Relaxed surfaces of VCu2LiS4 (P-42m)

Miller indices refer to the conventional cell with roughly a = 5.5 Å, c = 6.0 Å. A slab's termination, or an adsorbate's site, needn't be the most stable one. Unless it was free, the lattice is the bulk crystal's, which may come from another functional.

A (001) slab (12 Cu, 6 Li, 24 S and 6 V atoms), relaxed in r2SCAN:
48
Lattice="7.5809 0 0 0 7.5809 0 0 0 32.383" pbc="T T F"
Li 5.327 0.034 8.411
S 3.9 2.031 8.942
S 3.899 5.62 8.944
S 0.029 1.786 8.969
S 0.028 5.865 8.97
V 0.076 0.035 10.249
Cu 1.984 1.912 10.188
V 3.869 3.825 10.187
Cu 1.983 5.737 10.19
Cu 5.767 1.941 10.318
Cu 5.767 5.709 10.319
S 2.068 3.824 11.429
S 1.882 0.035 11.485
S 5.586 3.824 11.55
S 5.892 0.035 11.575
Li 0.123 0.044 13.212
Li 3.765 3.819 13.191
S 0.054 1.816 14.909
S 3.833 2.045 14.9
S 3.833 5.602 14.886
S 0.053 5.843 14.895
V 0.049 0.035 16.177
Cu 1.946 1.928 16.188
Cu 5.731 1.929 16.172
V 3.838 3.828 16.166
Cu 1.945 5.723 16.172
Cu 5.731 5.724 16.155
S 5.848 0.03 17.444
S 2.065 3.831 17.448
S 5.619 3.832 17.435
S 1.824 0.03 17.457
Li 3.844 3.899 19.131
Li 0.039 7.538 19.152
S 0.042 1.774 20.795
S 3.833 2.081 20.766
S 3.833 5.652 20.86
S 0.042 5.838 20.915
Cu 1.927 1.955 22.023
Cu 5.738 1.955 22.025
V 3.833 3.845 22.093
V 0.042 0.058 22.158
Cu 1.954 5.752 22.155
Cu 5.71 5.753 22.156
S 1.838 0.087 23.401
S 5.829 0.088 23.403
S 2.083 3.796 23.373
S 5.584 3.797 23.374
Li 3.832 1.521 23.935

A (001) slab (6 Cu, 3 Li, 12 S and 3 V atoms), relaxed in r2SCAN with the first 11 atoms held:
24
Lattice="5.3605 0 0 0 5.3605 0 0 0 30.6873" pbc="T T F"
S 1.257 1.257 11.525
S 4.104 4.104 11.525
Li 0 0 13.221
S 4.104 1.257 14.917
S 1.257 4.104 14.917
V 0 0 16.191
Cu 2.68 0 16.191
Cu 0 2.68 16.191
S 1.257 1.257 17.466
S 4.104 4.104 17.466
Li 0 0 19.162
Li 0 0 7.531
S 4.088 1.273 8.943
S 1.273 4.088 8.943
Cu 2.68 0 10.244
Cu 0 2.68 10.244
V 0 0 10.273
S 4.103 1.257 20.809
S 1.257 4.103 20.809
V 0 0 22.103
Cu 2.68 0 22.101
Cu 0 2.68 22.101
S 1.24 1.24 23.352
S 4.12 4.12 23.352
